Relaxed point defects in MgSnO3 (R-3)

Each is one defect in a periodic cell, named by the atoms that it adds and removes. Nearby atoms may have rearranged, and its site needn't be the most stable one. Unless it was free, the lattice is the bulk crystal's, which may come from another functional.

Sc in place of one Sn atom (Mg16O48ScSn15, charge +1), relaxed in r2SCAN:
80
Lattice="-5.2654 -9.12 0 -10.5309 0 0 -5.2654 -3.04 -9.4013" pbc="T T T"
Sn -13.142 -4.601 -9.15
Sn -15.82 -9.143 -9.114
Sn -10.539 -9.14 -9.116
Sn -7.884 -4.591 -9.126
O -15.012 -7.487 -8.263
O -12.102 -6.098 -8.254
O -6.832 -6.095 -8.258
O -14.957 -4.792 -8.271
O -9.722 -4.748 -8.258
O -14.766 -10.647 -8.241
O -9.531 -10.649 -8.185
O -17.643 -9.299 -8.217
O -12.353 -9.322 -8.197
O -9.764 -7.48 -8.249
O -12.403 -2.933 -8.247
O -7.114 -2.925 -8.203
Mg -13.164 -7.621 -7.367
Mg -7.91 -7.616 -7.377
Mg -5.228 -3.184 -7.408
Mg -10.56 -3.083 -7.391
Mg -13.317 -10.631 -6.757
Mg -18.438 -10.635 -6.707
Mg -15.782 -6.115 -6.746
Mg -10.542 -6.123 -6.742
O -16.574 -10.776 -5.858
O -14 -8.944 -5.853
O -16.865 -7.616 -5.858
O -13.909 -6.225 -5.879
O -8.676 -6.234 -5.883
O -11.314 -4.424 -5.866
O -6.025 -4.416 -5.894
O -14.206 -3.062 -5.896
O -9.009 -3.093 -5.944
O -8.748 -8.969 -5.82
O -11.568 -7.695 -5.848
O -6.481 -1.763 -5.425
Sn -7.866 -4.545 -5.127
Sn -15.815 -9.111 -4.961
Sn -13.126 -4.569 -4.988
Sn -10.51 -9.085 -4.814
Sn -13.171 -7.577 -4.427
Sn -7.877 -7.544 -4.419
Sc -5.035 -3.122 -4.373
Sn -10.512 -3.029 -4.445
O -7.033 -2.495 -4.227
O -12.325 -5.938 -3.566
O -7.086 -5.798 -3.575
O -9.324 -4.443 -3.557
O -12.332 -3.196 -3.557
O -6.849 -9.05 -3.52
O -14.987 -7.755 -3.532
O -9.67 -7.696 -3.487
O -4.121 -4.625 -3.498
O -9.772 -1.359 -3.541
O -4.469 -1.349 -3.512
O -12.091 -8.976 -3.434
Mg -10.516 -6.06 -2.664
Mg -5.238 -6.084 -2.663
Mg -2.615 -1.508 -2.668
Mg -7.934 -1.362 -2.666
Mg -15.815 -9.107 -2.017
Mg -13.148 -4.594 -2.032
Mg -10.513 -9.114 -1.945
Mg -7.954 -4.678 -1.935
O -6.093 -7.428 -1.157
O -11.277 -4.723 -1.187
O -6.054 -4.695 -1.195
O -8.674 -2.9 -1.224
O -3.426 -2.901 -1.17
O -6.321 -1.579 -1.2
O -11.569 -1.546 -1.156
O -13.963 -9.272 -1.137
O -8.657 -9.284 -1.132
O -11.356 -7.448 -1.119
O -8.964 -6.157 -1.138
O -14.221 -6.125 -1.127
Sn -10.513 -3.063 -0.304
Sn -5.247 -3.061 -0.284
Sn -13.182 -7.624 -0.238
Sn -7.896 -7.637 -0.241

Sc in place of one Sn atom (Mg16O48ScSn15, charge +3), loosely relaxed in r2SCAN:
80
Lattice="-5.2654 -9.12 0 -10.5309 0 0 -5.2654 -3.04 -9.4013" pbc="T T T"
Sn -10.56 -9.133 -9.162
Sn -15.816 -9.132 -9.119
Sn -13.207 -4.577 -9.074
Sn -7.885 -4.583 -9.13
O -12.372 -9.296 -8.264
O -15.015 -7.465 -8.282
O -9.781 -7.487 -8.261
O -12.116 -6.08 -8.259
O -6.855 -6.104 -8.279
O -15.03 -4.753 -8.256
O -12.379 -2.915 -8.259
O -7.14 -2.912 -8.255
O -14.759 -10.642 -8.249
O -9.499 -10.612 -8.235
O -17.639 -9.295 -8.223
O -9.709 -4.746 -8.241
Mg -5.282 -3.04 -7.478
Mg -13.18 -7.631 -7.401
Mg -7.914 -7.623 -7.41
Mg -10.523 -3.051 -7.38
Mg -15.815 -6.134 -6.774
Mg -10.582 -6.123 -6.771
Mg -18.417 -10.637 -6.724
Mg -13.17 -10.629 -6.75
O -14.145 -3.118 -5.977
O -16.544 -10.807 -5.867
O -13.989 -8.946 -5.877
O -16.902 -7.65 -5.866
O -11.64 -7.61 -5.901
O -8.759 -6.372 -5.9
O -13.944 -6.19 -5.89
O -6.164 -4.464 -5.922
O -11.244 -4.414 -5.858
O -11.332 -10.819 -5.826
O -8.874 -3.054 -5.822
O -8.764 -9.096 -5.734
Sn -7.992 -4.721 -5.142
Sn -15.804 -9.126 -4.991
Sn -10.646 -9.096 -4.998
Sn -13.072 -4.566 -5.006
Sc -5.131 -3.276 -4.671
Sn -13.229 -7.555 -4.451
Sn -7.912 -7.67 -4.408
Sn -10.485 -3.015 -4.418
O -15.029 -7.757 -3.554
O -12.338 -5.939 -3.585
O -7.143 -5.878 -3.601
O -4.129 -4.629 -3.576
O -12.326 -3.197 -3.565
O -6.849 -9.141 -3.529
O -12.147 -8.984 -3.524
O -9.735 -7.822 -3.523
O -9.346 -4.475 -3.539
O -9.729 -1.355 -3.542
O -4.861 -1.507 -3.335
O -6.063 -2.269 -3.108
Mg -10.526 -6.084 -2.676
Mg -5.269 -6.077 -2.697
Mg -2.521 -1.571 -2.596
Mg -7.953 -1.287 -2.602
Mg -15.821 -9.089 -2.026
Mg -13.161 -4.598 -2.049
Mg -10.522 -8.983 -1.948
Mg -7.968 -4.677 -1.927
O -8.662 -9.301 -1.19
O -6.114 -7.419 -1.191
O -8.994 -6.172 -1.176
O -14.241 -6.104 -1.17
O -11.278 -4.708 -1.202
O -6.067 -4.67 -1.216
O -8.633 -2.856 -1.214
O -3.441 -2.894 -1.193
O -11.562 -1.545 -1.161
O -13.974 -9.254 -1.109
O -11.387 -7.398 -1.15
O -6.261 -1.417 -1.011
Sn -13.193 -7.583 -0.262
Sn -7.917 -7.636 -0.273
Sn -10.514 -3.058 -0.317
Sn -5.25 -3.068 -0.273

Sc in place of one Sn atom (Mg16O48ScSn15, atomic moments summing to 0.9 μB), loosely relaxed in r2SCAN:
80
Lattice="-5.2654 -9.12 0 -10.5309 0 0 -5.2654 -3.04 -9.4013" pbc="T T T"
Sn -15.794 -9.122 -9.13
Sn -10.526 -9.12 -9.127
Sn -13.16 -4.562 -9.128
Sn -7.896 -4.561 -9.13
O -14.742 -10.622 -8.243
O -9.48 -10.62 -8.226
O -17.618 -9.282 -8.241
O -12.354 -9.277 -8.246
O -15.022 -7.46 -8.243
O -9.756 -7.46 -8.239
O -12.11 -6.063 -8.24
O -6.846 -6.067 -8.25
O -14.984 -4.718 -8.234
O -9.72 -4.722 -8.24
O -12.382 -2.9 -8.245
O -7.122 -2.901 -8.232
Mg -13.162 -7.599 -7.371
Mg -7.898 -7.601 -7.372
Mg -10.527 -3.046 -7.369
Mg -5.263 -3.045 -7.325
Mg -18.421 -10.639 -6.727
Mg -13.174 -10.64 -6.732
Mg -15.798 -6.09 -6.733
Mg -10.529 -6.082 -6.721
O -16.563 -10.78 -5.862
O -11.324 -10.77 -5.892
O -13.973 -8.96 -5.864
O -8.706 -8.955 -5.864
O -16.848 -7.627 -5.865
O -11.575 -7.634 -5.859
O -13.931 -6.227 -5.868
O -8.664 -6.213 -5.861
O -11.347 -4.401 -5.863
O -6.074 -4.422 -5.89
O -14.194 -3.053 -5.89
O -8.954 -3.064 -5.865
Sn -15.794 -9.122 -4.969
Sn -10.524 -9.144 -4.962
Sn -13.179 -4.554 -4.976
Sn -7.881 -4.548 -4.97
Sn -13.159 -7.601 -4.433
Sn -7.9 -7.592 -4.432
Sn -10.532 -3.047 -4.43
Sc -5.248 -3.044 -4.376
O -12.114 -9.101 -3.537
O -6.845 -9.092 -3.54
O -14.982 -7.765 -3.539
O -9.725 -7.743 -3.545
O -12.376 -5.944 -3.547
O -7.12 -5.937 -3.537
O -4.18 -4.577 -3.536
O -9.484 -4.545 -3.54
O -12.355 -3.198 -3.541
O -7.119 -3.201 -3.547
O -9.763 -1.382 -3.537
O -4.482 -1.343 -3.537
Mg -10.526 -6.077 -2.669
Mg -5.254 -6.08 -2.678
Mg -7.895 -1.53 -2.679
Mg -2.641 -1.514 -2.681
Mg -15.795 -9.124 -2.028
Mg -10.525 -9.122 -2.034
Mg -13.167 -4.562 -2.036
Mg -7.9 -4.56 -2.033
O -13.937 -9.262 -1.154
O -8.667 -9.258 -1.155
O -11.335 -7.441 -1.16
O -6.067 -7.443 -1.155
O -14.208 -6.107 -1.151
O -8.947 -6.101 -1.158
O -11.302 -4.705 -1.162
O -6.033 -4.704 -1.161
O -8.707 -2.882 -1.153
O -3.44 -2.879 -1.161
O -11.58 -1.539 -1.157
O -6.317 -1.543 -1.16
Sn -13.157 -7.606 -0.269
Sn -7.894 -7.599 -0.272
Sn -10.533 -3.043 -0.273
Sn -5.261 -3.041 -0.271

Sc in place of one Sn atom (Mg16O48ScSn15, charge +2, atomic moments summing to 0.9 μB), loosely relaxed in r2SCAN:
80
Lattice="-5.2654 -9.12 0 -10.5309 0 0 -5.2654 -3.04 -9.4013" pbc="T T T"
Sn -10.558 -9.136 -9.164
Sn -15.816 -9.133 -9.123
Sn -13.217 -4.568 -9.064
Sn -7.888 -4.591 -9.122
O -14.76 -10.643 -8.252
O -9.496 -10.616 -8.254
O -12.377 -9.29 -8.276
O -15.012 -7.465 -8.285
O -9.781 -7.494 -8.258
O -12.115 -6.069 -8.273
O -6.852 -6.105 -8.263
O -15.039 -4.741 -8.251
O -12.377 -2.915 -8.264
O -7.141 -2.916 -8.254
O -17.634 -9.297 -8.224
O -9.707 -4.751 -8.228
Mg -13.176 -7.619 -7.395
Mg -7.919 -7.635 -7.405
Mg -10.526 -3.054 -7.383
Mg -5.29 -3.015 -7.446
Mg -15.813 -6.127 -6.767
Mg -10.585 -6.12 -6.775
Mg -18.415 -10.655 -6.731
Mg -13.162 -10.631 -6.746
O -14.157 -3.11 -5.953
O -16.541 -10.802 -5.87
O -11.333 -10.82 -5.858
O -13.986 -8.952 -5.88
O -16.896 -7.648 -5.861
O -11.629 -7.618 -5.907
O -8.759 -6.37 -5.897
O -13.937 -6.203 -5.908
O -6.168 -4.462 -5.911
O -11.264 -4.412 -5.855
O -8.754 -9.091 -5.754
O -8.883 -3.057 -5.822
Sn -7.993 -4.718 -5.142
Sn -15.799 -9.127 -4.99
Sn -10.645 -9.127 -5.026
Sn -13.1 -4.573 -4.997
Sc -5.151 -3.244 -4.651
Sn -13.212 -7.55 -4.46
Sn -7.913 -7.678 -4.413
Sn -10.501 -3.019 -4.425
O -15.02 -7.759 -3.559
O -12.336 -5.939 -3.579
O -7.149 -5.883 -3.599
O -4.144 -4.606 -3.584
O -12.331 -3.194 -3.558
O -6.852 -9.146 -3.527
O -12.146 -8.995 -3.533
O -9.737 -7.825 -3.539
O -9.35 -4.473 -3.538
O -9.733 -1.363 -3.543
O -4.845 -1.497 -3.353
O -6.029 -2.284 -2.987
Mg -10.532 -6.085 -2.686
Mg -5.255 -6.063 -2.711
Mg -2.54 -1.577 -2.589
Mg -7.953 -1.292 -2.617
Mg -13.167 -4.598 -2.061
Mg -15.82 -9.091 -2.027
Mg -10.512 -8.973 -1.98
Mg -7.969 -4.678 -1.924
O -8.666 -9.3 -1.185
O -11.384 -7.402 -1.154
O -6.115 -7.422 -1.196
O -8.995 -6.176 -1.183
O -14.24 -6.105 -1.177
O -11.277 -4.705 -1.2
O -6.07 -4.673 -1.213
O -8.63 -2.853 -1.208
O -3.433 -2.896 -1.175
O -11.563 -1.544 -1.157
O -13.966 -9.258 -1.123
O -6.24 -1.393 -1.009
Sn -13.193 -7.583 -0.264
Sn -7.917 -7.64 -0.271
Sn -10.519 -3.057 -0.31
Sn -5.237 -3.076 -0.271

Zn in place of one Sn atom (Mg16O48Sn15Zn, charge +2, atomic moments summing to 1.8 μB), loosely relaxed in r2SCAN:
80
Lattice="-5.2654 -9.12 0 -10.5309 0 0 -5.2654 -3.04 -9.4013" pbc="T T T"
Sn -10.575 -9.095 -9.178
Sn -15.827 -9.131 -9.117
Sn -7.9 -4.581 -9.096
Sn -13.178 -4.548 -9.087
O -9.523 -10.579 -8.261
O -15.022 -7.47 -8.27
O -9.8 -7.456 -8.284
O -12.128 -6.067 -8.261
O -6.859 -6.101 -8.254
O -15.009 -4.751 -8.256
O -14.77 -10.631 -8.228
O -17.65 -9.276 -8.232
O -12.373 -9.285 -8.246
O -9.732 -4.726 -8.23
O -12.405 -2.879 -8.241
O -7.136 -2.902 -8.232
Mg -5.262 -3.036 -7.463
Mg -13.184 -7.62 -7.388
Mg -7.946 -7.627 -7.402
Mg -10.552 -3.044 -7.376
Mg -15.804 -6.147 -6.763
Mg -10.598 -6.12 -6.788
Mg -18.424 -10.653 -6.731
Mg -13.173 -10.653 -6.726
O -6.213 -4.501 -5.992
O -14.177 -3.122 -6.002
O -13.982 -8.97 -5.86
O -11.62 -7.652 -5.882
O -8.779 -6.364 -5.897
O -13.939 -6.228 -5.882
O -11.316 -10.885 -5.801
O -16.557 -10.801 -5.847
O -8.746 -9.055 -5.799
O -16.895 -7.648 -5.849
O -11.286 -4.415 -5.844
O -8.898 -3.055 -5.796
Sn -8.002 -4.72 -5.134
Sn -10.603 -9.155 -5.013
Sn -15.802 -9.126 -4.973
Sn -13.141 -4.554 -5.023
Zn -5.248 -3.309 -4.838
Sn -7.927 -7.663 -4.416
Sn -13.191 -7.589 -4.44
Sn -10.527 -3.031 -4.409
O -4.282 -4.592 -3.704
O -12.406 -5.927 -3.559
O -7.173 -5.881 -3.595
O -12.122 -9.117 -3.545
O -6.852 -9.117 -3.515
O -15.007 -7.761 -3.542
O -9.755 -7.825 -3.536
O -9.375 -4.485 -3.532
O -12.371 -3.213 -3.546
O -9.759 -1.372 -3.523
O -4.456 -1.327 -3.369
O -5.19 -2.48 -3.084
Mg -10.555 -6.09 -2.679
Mg -5.307 -6.07 -2.714
Mg -2.518 -1.548 -2.577
Mg -8.006 -1.304 -2.536
Mg -15.84 -9.07 -2.01
Mg -13.138 -4.569 -2.019
Mg -10.545 -9.02 -1.93
Mg -7.998 -4.673 -1.916
O -11.404 -7.403 -1.159
O -6.133 -7.395 -1.196
O -9.007 -6.177 -1.167
O -14.255 -6.072 -1.201
O -11.277 -4.701 -1.191
O -6.087 -4.646 -1.237
O -8.678 -2.863 -1.213
O -8.678 -9.283 -1.133
O -14.007 -9.227 -1.107
O -3.418 -2.893 -1.143
O -11.571 -1.525 -1.137
O -6.355 -1.473 -1.142
Sn -13.214 -7.564 -0.26
Sn -10.525 -3.045 -0.296
Sn -5.277 -3.012 -0.312
Sn -7.92 -7.627 -0.245

Zn in place of one Sn atom (Mg16O48Sn15Zn, charge +4), loosely relaxed in r2SCAN:
80
Lattice="-5.2654 -9.12 0 -10.5309 0 0 -5.2654 -3.04 -9.4013" pbc="T T T"
Sn -10.57 -9.114 -9.173
Sn -15.819 -9.132 -9.105
Sn -13.207 -4.569 -9.092
Sn -7.9 -4.562 -9.089
O -9.504 -10.6 -8.273
O -15.022 -7.462 -8.259
O -9.8 -7.48 -8.262
O -12.119 -6.054 -8.289
O -9.742 -4.733 -8.25
O -12.376 -2.917 -8.289
O -14.766 -10.638 -8.227
O -17.65 -9.288 -8.228
O -12.362 -9.294 -8.233
O -6.867 -6.088 -8.23
O -15.019 -4.752 -8.233
O -7.141 -2.894 -8.228
Mg -5.274 -3.031 -7.484
Mg -13.176 -7.625 -7.398
Mg -7.948 -7.637 -7.38
Mg -10.546 -3.053 -7.378
Mg -10.598 -6.111 -6.776
Mg -13.192 -10.663 -6.729
Mg -18.422 -10.636 -6.74
Mg -15.802 -6.163 -6.745
O -6.228 -4.494 -5.989
O -14.188 -3.11 -6.006
O -16.565 -10.803 -5.854
O -13.986 -8.965 -5.857
O -11.643 -7.625 -5.886
O -8.79 -6.378 -5.892
O -13.952 -6.209 -5.863
O -11.316 -10.898 -5.773
O -8.756 -9.072 -5.786
O -16.905 -7.651 -5.844
O -11.299 -4.412 -5.846
O -8.909 -3.067 -5.802
Sn -8.03 -4.733 -5.123
Sn -15.811 -9.127 -4.975
Sn -10.617 -9.125 -5.037
Sn -13.139 -4.546 -5.015
Zn -5.273 -3.276 -4.837
Sn -7.93 -7.661 -4.404
Sn -13.203 -7.584 -4.428
Sn -10.534 -3.028 -4.412
O -4.357 -4.523 -3.745
O -12.111 -9.113 -3.561
O -7.185 -5.876 -3.594
O -6.852 -9.114 -3.509
O -15.014 -7.754 -3.541
O -9.762 -7.83 -3.535
O -12.441 -5.912 -3.544
O -9.393 -4.48 -3.521
O -12.387 -3.213 -3.547
O -9.77 -1.369 -3.529
O -4.41 -1.395 -3.395
O -5.181 -2.412 -2.984
Mg -10.556 -6.077 -2.671
Mg -5.327 -6.068 -2.712
Mg -2.475 -1.545 -2.566
Mg -8.022 -1.298 -2.579
Mg -15.833 -9.069 -2.014
Mg -10.521 -8.965 -1.951
Mg -13.109 -4.574 -1.989
Mg -7.996 -4.673 -1.911
O -6.268 -1.548 -1.311
O -11.397 -7.395 -1.16
O -6.125 -7.402 -1.194
O -9.003 -6.17 -1.157
O -14.251 -6.071 -1.206
O -11.272 -4.701 -1.174
O -6.076 -4.655 -1.236
O -8.672 -2.847 -1.206
O -13.964 -9.25 -1.122
O -8.677 -9.286 -1.143
O -3.39 -2.904 -1.12
O -11.562 -1.523 -1.119
Sn -13.206 -7.564 -0.278
Sn -5.247 -3.062 -0.287
Sn -10.52 -3.048 -0.292
Sn -7.916 -7.62 -0.25

Zn in place of one Sn atom (Mg16O48Sn15Zn, charge +1, atomic moments summing to 2.6 μB), loosely relaxed in r2SCAN:
80
Lattice="-5.2654 -9.12 0 -10.5309 0 0 -5.2654 -3.04 -9.4013" pbc="T T T"
Sn -15.797 -9.118 -9.119
Sn -10.535 -9.115 -9.136
Sn -13.158 -4.562 -9.133
Sn -7.9 -4.567 -9.133
O -14.751 -10.629 -8.243
O -9.487 -10.609 -8.228
O -17.627 -9.272 -8.24
O -12.351 -9.293 -8.228
O -15.014 -7.457 -8.241
O -9.762 -7.459 -8.244
O -12.11 -6.06 -8.248
O -6.837 -6.051 -8.224
O -14.978 -4.72 -8.239
O -9.725 -4.72 -8.244
O -12.406 -2.899 -8.222
O -7.134 -2.907 -8.236
Mg -13.153 -7.6 -7.372
Mg -7.904 -7.589 -7.376
Mg -10.536 -3.049 -7.371
Mg -5.268 -3.047 -7.354
Mg -18.415 -10.596 -6.731
Mg -13.206 -10.649 -6.738
Mg -15.773 -6.106 -6.731
Mg -10.536 -6.081 -6.729
O -16.565 -10.778 -5.859
O -11.322 -10.797 -5.893
O -13.974 -8.957 -5.86
O -8.722 -8.957 -5.851
O -16.857 -7.623 -5.857
O -11.578 -7.633 -5.852
O -13.925 -6.216 -5.863
O -8.67 -6.215 -5.853
O -11.35 -4.399 -5.851
O -6.052 -4.399 -5.894
O -8.952 -3.069 -5.861
O -14.212 -3.044 -5.903
Sn -15.795 -9.117 -4.963
Sn -10.543 -9.143 -4.962
Sn -7.872 -4.554 -4.989
Sn -13.177 -4.549 -4.964
Zn -5.251 -3.061 -4.487
Sn -13.164 -7.595 -4.43
Sn -7.907 -7.596 -4.424
Sn -10.528 -3.038 -4.427
O -4.224 -4.527 -3.588
O -7.048 -3.166 -3.616
O -4.498 -1.442 -3.598
O -12.107 -9.098 -3.535
O -6.855 -9.099 -3.54
O -14.989 -7.752 -3.541
O -9.725 -7.784 -3.522
O -12.414 -5.93 -3.519
O -7.127 -5.921 -3.543
O -9.444 -4.522 -3.53
O -12.351 -3.203 -3.54
O -9.753 -1.378 -3.538
Mg -10.532 -6.077 -2.658
Mg -5.274 -6.061 -2.687
Mg -7.883 -1.512 -2.68
Mg -2.638 -1.541 -2.682
Mg -15.798 -9.118 -2.024
Mg -10.546 -9.103 -2.008
Mg -7.904 -4.587 -2.003
Mg -13.153 -4.546 -2.013
O -13.936 -9.257 -1.151
O -8.678 -9.274 -1.174
O -6.08 -7.436 -1.159
O -14.222 -6.089 -1.17
O -8.953 -6.113 -1.152
O -11.294 -4.699 -1.154
O -6.045 -4.696 -1.17
O -8.692 -2.882 -1.173
O -3.438 -2.881 -1.161
O -11.578 -1.542 -1.154
O -6.313 -1.535 -1.171
O -11.35 -7.431 -1.148
Sn -13.176 -7.59 -0.271
Sn -7.902 -7.617 -0.275
Sn -10.523 -3.037 -0.272
Sn -5.262 -3.039 -0.278

Zn in place of one Sn atom (Mg16O48Sn15Zn, charge +3, atomic moments summing to 0.9 μB), loosely relaxed in r2SCAN:
80
Lattice="-5.2654 -9.12 0 -10.5309 0 0 -5.2654 -3.04 -9.4013" pbc="T T T"
Sn -10.575 -9.103 -9.179
Sn -15.824 -9.132 -9.109
Sn -13.187 -4.562 -9.101
Sn -7.902 -4.579 -9.095
O -9.521 -10.589 -8.263
O -15.023 -7.469 -8.264
O -9.799 -7.466 -8.279
O -12.124 -6.063 -8.27
O -14.768 -10.639 -8.234
O -17.653 -9.278 -8.238
O -12.37 -9.293 -8.243
O -6.857 -6.093 -8.247
O -15.004 -4.747 -8.249
O -9.736 -4.731 -8.241
O -12.41 -2.897 -8.244
O -7.143 -2.903 -8.236
Mg -5.272 -3.04 -7.488
Mg -13.182 -7.621 -7.395
Mg -7.942 -7.627 -7.4
Mg -10.551 -3.049 -7.379
Mg -15.801 -6.159 -6.76
Mg -10.593 -6.118 -6.792
Mg -13.18 -10.661 -6.734
Mg -18.415 -10.629 -6.744
O -6.21 -4.494 -5.985
O -14.17 -3.123 -6.015
O -16.56 -10.807 -5.856
O -13.983 -8.974 -5.863
O -11.633 -7.632 -5.886
O -8.78 -6.376 -5.9
O -13.942 -6.224 -5.879
O -11.294 -10.899 -5.779
O -8.751 -9.065 -5.797
O -16.898 -7.656 -5.85
O -11.288 -4.418 -5.849
O -8.894 -3.059 -5.796
Sn -8.013 -4.728 -5.136
Sn -15.807 -9.137 -4.978
Sn -10.608 -9.128 -5.036
Sn -13.125 -4.571 -5.017
Zn -5.26 -3.307 -4.83
Sn -7.927 -7.668 -4.412
Sn -13.203 -7.598 -4.438
Sn -10.526 -3.026 -4.412
O -4.313 -4.572 -3.747
O -12.114 -9.127 -3.563
O -7.178 -5.882 -3.601
O -12.376 -3.222 -3.553
O -6.853 -9.121 -3.514
O -15.014 -7.764 -3.547
O -9.76 -7.828 -3.536
O -12.426 -5.934 -3.547
O -9.388 -4.492 -3.536
O -9.762 -1.372 -3.525
O -4.408 -1.353 -3.393
O -5.161 -2.423 -3.085
Mg -10.556 -6.089 -2.669
Mg -5.319 -6.077 -2.714
Mg -2.479 -1.557 -2.573
Mg -8.018 -1.297 -2.552
Mg -15.839 -9.074 -2.013
Mg -13.118 -4.575 -2
Mg -10.547 -9.001 -1.935
Mg -8.004 -4.677 -1.919
O -11.405 -7.405 -1.154
O -6.129 -7.402 -1.197
O -9.005 -6.177 -1.163
O -14.257 -6.072 -1.209
O -11.274 -4.704 -1.184
O -6.086 -4.649 -1.247
O -8.682 -2.861 -1.214
O -6.337 -1.498 -1.186
O -8.688 -9.292 -1.141
O -13.991 -9.232 -1.119
O -3.416 -2.9 -1.147
O -11.569 -1.53 -1.131
Sn -13.221 -7.561 -0.268
Sn -7.917 -7.631 -0.254
Sn -10.519 -3.048 -0.292
Sn -5.273 -3.033 -0.305

Zn in place of one Sn atom (Mg38O114Sn37Zn, charge -2), relaxed in r2SCAN:
190
Lattice="7.8981 10.64 4.7007 13.1636 -1.52 -4.7007 -5.2654 12.16 -4.7007" pbc="T T T"
O 8.7 8.956 -8.256
O 6.038 10.787 -8.257
O 8.955 12.178 -8.256
Mg 7.898 10.639 -7.186
Mg 7.892 7.606 -6.725
Mg 5.274 12.161 -6.725
Mg 10.527 12.151 -6.725
O 9.729 4.714 -5.856
O 6.847 6.044 -5.874
O 12.118 6.048 -5.87
O 9.765 7.448 -5.872
O 7.091 9.224 -5.928
O 1.812 9.281 -5.869
O 4.2 10.618 -5.873
O 9.527 10.649 -5.928
O 1.851 12.018 -5.856
O 7.074 12.046 -5.927
O 12.402 12.028 -5.873
O 4.444 13.847 -5.874
O 9.729 13.853 -5.873
O 12.114 15.187 -5.856
O 9.764 16.591 -5.869
O 4.511 7.483 -5.848
O 12.325 9.285 -5.848
O 6.858 15.151 -5.848
Sn 7.901 4.564 -4.971
Sn 13.159 4.555 -4.966
Sn -0.002 9.126 -4.966
Sn 5.366 9.178 -4.967
Sn 10.43 9.179 -4.967
Sn 7.897 13.563 -4.967
Sn 2.635 13.675 -4.971
Sn 13.158 13.68 -4.971
Sn 10.537 18.238 -4.966
Sn 13.158 1.508 -4.42
Sn 5.265 6.107 -4.434
Sn 10.536 6.111 -4.429
Sn 2.656 10.62 -4.429
Sn 13.14 10.626 -4.434
Sn -2.64 10.65 -4.42
Sn 5.289 15.186 -4.434
Sn 10.501 15.189 -4.43
Sn 13.176 19.761 -4.42
Zn 7.897 10.64 -4.273
O 11.314 1.383 -3.578
O -1.827 12.31 -3.578
O 14.207 18.227 -3.577
O 8.939 0.02 -3.546
O 8.668 3.179 -3.54
O 13.934 3.178 -3.542
O 6.312 4.586 -3.546
O 11.58 4.589 -3.538
O 3.439 5.916 -3.534
O 8.709 5.915 -3.538
O 13.974 5.913 -3.535
O 0.766 7.741 -3.535
O 6.045 7.723 -3.516
O 11.335 7.742 -3.549
O -1.582 9.144 -3.541
O 3.669 9.112 -3.549
O 8.99 9.117 -3.507
O 14.219 9.141 -3.534
O 0.816 10.477 -3.538
O 6.032 10.455 -3.507
O 11.35 10.494 -3.516
O 3.4 12.299 -3.538
O 8.671 12.348 -3.507
O 13.934 12.293 -3.547
O 1.052 13.704 -3.54
O 6.298 13.704 -3.515
O 11.584 13.706 -3.537
O -1.82 15.048 -3.547
O 3.447 15.041 -3.547
O 13.974 15.037 -3.54
O 8.689 15.066 -3.549
O 6.036 16.863 -3.535
O 11.298 16.854 -3.538
O 16.575 16.852 -3.547
O 8.954 18.266 -3.534
O 11.342 19.599 -3.542
Mg 5.268 3.047 -2.677
Mg 10.535 3.041 -2.667
Mg 15.793 3.034 -2.663
Mg -2.637 7.605 -2.663
Mg 2.631 7.605 -2.675
Mg 7.915 7.644 -2.706
Mg 13.16 7.596 -2.674
Mg 5.295 12.124 -2.706
Mg -0.001 12.155 -2.667
Mg 10.484 12.152 -2.706
Mg 15.789 12.159 -2.677
Mg 2.638 16.714 -2.677
Mg 7.903 16.719 -2.675
Mg 13.16 16.723 -2.667
Mg 10.537 21.28 -2.663
Mg 5.271 9.138 -2.067
Mg 10.511 9.116 -2.067
Mg 7.911 13.665 -2.067
Mg 5.264 0.002 -2.026
Mg 13.16 4.534 -2.011
Mg 2.632 4.562 -2.028
Mg 7.901 4.568 -2.033
Mg -0.021 9.135 -2.011
Mg 15.794 9.118 -2.028
Mg 2.638 13.673 -2.033
Mg 13.155 13.678 -2.033
Mg 18.428 13.678 -2.026
Mg 0.002 18.239 -2.026
Mg 5.267 18.239 -2.028
Mg 10.554 18.25 -2.011
O 4.456 1.691 -1.17
O 1.579 3.025 -1.166
O 6.847 3.021 -1.163
O -0.772 4.417 -1.163
O 4.494 4.426 -1.162
O 9.761 4.417 -1.16
O 1.823 6.239 -1.159
O 7.095 6.234 -1.152
O 12.363 6.231 -1.15
O 17.622 6.243 -1.163
O 4.211 7.585 -1.156
O 14.747 7.578 -1.159
O 1.847 8.978 -1.15
O 12.386 8.974 -1.156
O 17.651 8.975 -1.165
O 14.982 10.799 -1.163
O 1.577 12.137 -1.161
O 12.114 12.147 -1.153
O 17.369 12.133 -1.171
O 4.484 13.538 -1.152
O 15.021 13.539 -1.162
O 1.826 15.359 -1.163
O 7.097 15.36 -1.156
O 12.356 15.365 -1.16
O 4.218 16.694 -1.163
O 9.484 16.711 -1.151
O 1.869 18.096 -1.17
O 7.124 18.102 -1.158
O 4.463 19.919 -1.165
O 6.844 21.259 -1.164
O 9.487 7.571 -1.146
O 7.119 8.972 -1.141
O 4.446 10.797 -1.145
O 9.732 10.8 -1.141
O 6.842 12.147 -1.142
O 9.76 13.55 -1.145
Sn 2.629 1.524 -0.273
Sn 5.269 6.086 -0.274
Sn 10.534 6.074 -0.267
Sn 2.626 10.641 -0.268
Sn 7.898 10.64 -0.285
Sn 13.156 10.64 -0.275
Sn 18.427 10.635 -0.273
Sn 5.269 15.194 -0.275
Sn 10.535 15.206 -0.267
Sn 2.637 19.761 -0.273
Sn 5.267 3.041 0.268
Sn 2.631 7.596 0.273
Sn 7.901 7.599 0.268
Sn 13.167 7.6 0.273
Sn 5.263 12.157 0.268
Sn 10.529 12.163 0.268
Sn 15.794 12.16 0.268
Sn 2.633 16.718 0.268
Sn 7.895 16.723 0.273
O 6.041 4.699 1.16
O 3.686 6.096 1.16
O 8.95 6.1 1.168
O 6.074 7.435 1.166
O 11.343 7.439 1.166
O 3.403 9.256 1.166
O 8.672 9.26 1.164
O 13.94 9.264 1.159
O 6.317 10.66 1.165
O 11.585 10.664 1.167
O 3.44 11.999 1.167
O 8.705 11.999 1.164
O 13.971 12.002 1.16
O 6.034 13.821 1.166
O 11.304 13.821 1.167
O 3.682 15.219 1.16
O 8.948 15.225 1.166
O 6.068 16.56 1.159
Mg 5.266 9.12 2.031
Mg 10.531 9.121 2.031
Mg 7.897 13.679 2.031
Mg 7.898 10.64 2.671
O 6.845 9.095 3.527
O 9.762 10.501 3.528
O 7.087 12.324 3.527
